Relaxed structures from a DFT study of the aqueous equilibrium [In(H2O)6]³⁺ + H2PO2⁻ ⇌ [In(H2PO2)(H2O)5]²⁺ + H2O; ligand, in any protonation state: hypophosphite

They can include metastable forms and fragments. Learned potentials proposed many of the starting structures.

A dissolved species (12 H, 1 In, 7 O and 1 P atoms, charge +2, singlet), relaxed in B3LYP-D4 in a continuum of water:
21
pbc="F F F"
In -0.059 0.269 0.305
O -0.859 -0.322 -1.551
P -0.61 -1.596 -2.39
O 0.392 -2.566 -1.811
H -0.218 -1.166 -3.669
H -1.86 -2.213 -2.573
O 1.224 -1.514 0.433
O -1.653 -0.821 1.379
O -1.306 2.09 0.355
O 0.729 0.848 2.288
O 1.493 1.515 -0.68
H 2.176 -1.318 0.453
H 1.048 -2.045 -0.407
H -1.849 -0.505 2.279
H -2.506 -0.854 0.911
H -0.823 2.928 0.238
H -1.851 2.2 1.154
H 1.574 0.427 2.531
H 0.855 1.805 2.418
H 1.818 1.15 -1.523
H 2.284 1.689 -0.14

A dissolved species (14 H, 1 In, 8 O and 1 P atoms, charge +2, singlet), relaxed in B3LYP-D4 in a continuum of water:
24
pbc="F F F"
In 0.301 0.282 -0.066
O 0.59 -1.774 -0.422
P -0.427 -2.932 -0.296
O -1.812 -2.5 0.126
H 0.118 -3.859 0.608
H -0.454 -3.591 -1.536
O -1.133 -0.306 1.686
O 0.397 1 -2.227
O 1.471 0.342 1.891
O -0.066 2.415 0.357
O 2.512 0.442 -0.666
O -1.817 0.081 -1.052
H -1.831 0.354 1.835
H 0.984 1.749 -2.422
H 3.131 0.034 -0.037
H 2.075 1.096 2.009
H -2.453 0.721 -0.69
H -0.359 2.608 1.265
H 0.879 0.339 2.662
H -1.594 -1.125 1.385
H 2.839 1.347 -0.803
H -0.48 1.238 -2.571
H -0.708 2.844 -0.236
H -2.162 -0.806 -0.801

A dissolved species (12 H, 1 In, 7 O and 1 P atoms, charge +2, singlet), relaxed in B3LYP-D4 in a continuum of water:
21
pbc="F F F"
In 0.326 0.296 0.044
O -0.803 -0.58 -1.504
P -1.853 -1.712 -1.44
O -2.273 -2.127 -0.05
H -1.326 -2.805 -2.149
H -2.954 -1.275 -2.196
O 1.701 -1.444 0.171
O -0.865 -0.686 1.612
O -0.908 2.137 -0.007
O 1.511 1.371 1.575
O 1.753 1.153 -1.404
H 1.738 -1.868 1.047
H 2.624 -1.26 -0.078
H -1.4 -0.075 2.148
H -1.509 -1.293 1.125
H -0.849 2.696 0.787
H -1.857 1.981 -0.158
H 1.118 1.362 2.466
H 2.419 1.035 1.681
H 1.877 2.116 -1.332
H 1.534 0.979 -2.337

A dissolved species (12 H, 1 In, 7 O and 1 P atoms, charge +2, singlet), relaxed in B3LYP-D4 in a continuum of water:
21
pbc="F F F"
In 0.014 0.165 -0.378
O 1.21 0.354 1.344
P 1.212 -0.455 2.66
O 0.325 -1.677 2.67
H 0.854 0.434 3.688
H 2.551 -0.797 2.916
O -1.173 0.06 -2.248
O 1.565 -1.023 -1.427
O -0.883 -1.7 0.36
O -1.606 1.429 0.468
O 0.956 1.962 -1.239
H -0.537 -1.83 1.3
H -2.305 0.935 0.932
H -2.138 0.079 -2.122
H 0.416 2.442 -1.892
H 1.877 -0.648 -2.269
H -2.063 2.008 -0.168
H 1.251 2.625 -0.589
H -0.987 -0.725 -2.793
H 1.314 -1.944 -1.618
H -1.854 -1.692 0.405

A dissolved species with 12 outer waters (36 H, 1 In, 19 O and 1 P atoms, charge +2, singlet), relaxed in B3LYP-D4 in a continuum of water:
57
pbc="F F F"
In 0.805 -0.053 0.306
O 1.782 -0.036 2.215
P 1.59 -0.842 3.505
O 0.442 -1.833 3.497
H 1.428 0.075 4.558
H 2.8 -1.504 3.774
O -0.229 -0.101 -1.641
O 2.383 -1.352 -0.497
O -0.37 -1.831 0.943
O -0.674 1.362 1.106
O 2.076 1.643 -0.279
H -0.205 -1.964 1.917
H -1.331 0.964 1.758
H -1.224 0.006 -1.621
H 1.945 1.864 -1.237
H 2.64 -1.102 -1.433
H -1.244 1.856 0.456
H 1.838 2.445 0.263
H -0.028 -0.911 -2.191
H 2.022 -2.279 -0.567
H -1.357 -1.736 0.811
O -2.853 0.268 -1.516
H -2.879 1.202 -1.182
H -3.371 0.244 -2.334
O 1.51 1.69 -2.901
H 0.683 1.206 -2.687
H 1.262 2.423 -3.483
O -4.08 2.592 1.896
H -3.602 1.825 2.294
H -3.968 3.319 2.528
O 1.197 3.463 1.472
H 0.415 2.884 1.581
H 0.845 4.306 1.146
O -2.976 -1.442 0.581
H -3.597 -2.18 0.496
H -3.07 -0.888 -0.234
O 5.406 -1.105 -3.996
H 6.078 -0.603 -3.507
H 5.538 -0.848 -4.923
O 0.562 -2.191 -3.111
H 1.446 -1.789 -3.292
H 0.151 -2.354 -3.973
O -2.602 0.382 2.602
H -2.873 -0.329 1.978
H -2.363 -0.078 3.448
O -2.548 2.649 -0.322
H -3.159 2.774 0.453
H -2.448 3.513 -0.749
O -1.774 -0.949 4.818
H -0.977 -1.353 4.394
H -2.339 -1.695 5.068
O 0.994 -3.652 -0.764
H 0.723 -3.337 -1.653
H 0.352 -3.233 -0.154
O 2.869 -0.745 -3.041
H 2.575 0.182 -3.167
H 3.783 -0.822 -3.41

A dissolved species with 12 outer waters (38 H, 1 In, 20 O and 1 P atoms, charge +2, singlet), relaxed in B3LYP-D4 in a continuum of water:
60
pbc="F F F"
In 1.165 -0.668 0.758
O 1.264 -2.803 0.947
P 0.244 -3.921 0.682
O -1.216 -3.539 0.837
H 0.57 -4.975 1.55
H 0.465 -4.417 -0.614
O -0.88 -0.925 1.414
O 1.123 -0.746 -1.43
O 1.598 -0.138 2.895
O 0.7 1.516 0.581
O 3.363 -0.645 0.526
O -3.349 -2.903 -0.811
H -1.564 -0.193 1.356
H 1.872 -0.198 -1.78
H 3.585 -0.239 -0.357
H 2.411 0.427 2.914
H -3.785 -2.247 -0.225
H 0.352 1.803 1.465
H 0.867 0.445 3.205
H -1.264 -1.794 1.154
H 3.764 -0.039 1.2
H 0.296 -0.463 -1.92
H -0.064 1.695 -0.055
H -2.548 -3.175 -0.31
O -4.377 -1.147 1.166
H -5.335 -1.134 1.309
H -4.016 -1.787 1.831
O 3.12 2.738 0.115
H 2.187 2.447 0.244
H 3.086 3.701 0.012
O -1.853 4.406 -1.995
H -1.145 5.047 -1.821
H -2.653 4.828 -1.643
O -3.132 -2.996 2.79
H -3.675 -3.77 3
H -2.436 -3.327 2.179
O 3.401 0.684 -1.783
H 3.392 1.558 -1.337
H 4.067 0.725 -2.512
O -2.654 0.998 1.36
H -3.418 0.387 1.241
H -2.421 1.372 0.477
O -0.46 1.766 3.022
H -0.545 2.561 3.569
H -1.358 1.566 2.686
O 3.864 1.286 2.347
H 3.719 1.987 1.668
H 4.657 1.531 2.846
O -1.002 0.024 -2.813
H -1.674 -0.695 -2.996
H -0.723 0.356 -3.68
O -1.425 1.917 -0.91
H -1.371 1.281 -1.664
H -1.567 2.813 -1.3
O 5.226 0.673 -3.822
H 6.006 1.23 -3.671
H 4.859 0.994 -4.662
O -2.743 -1.942 -3.244
H -3.574 -1.641 -3.642
H -2.994 -2.292 -2.345
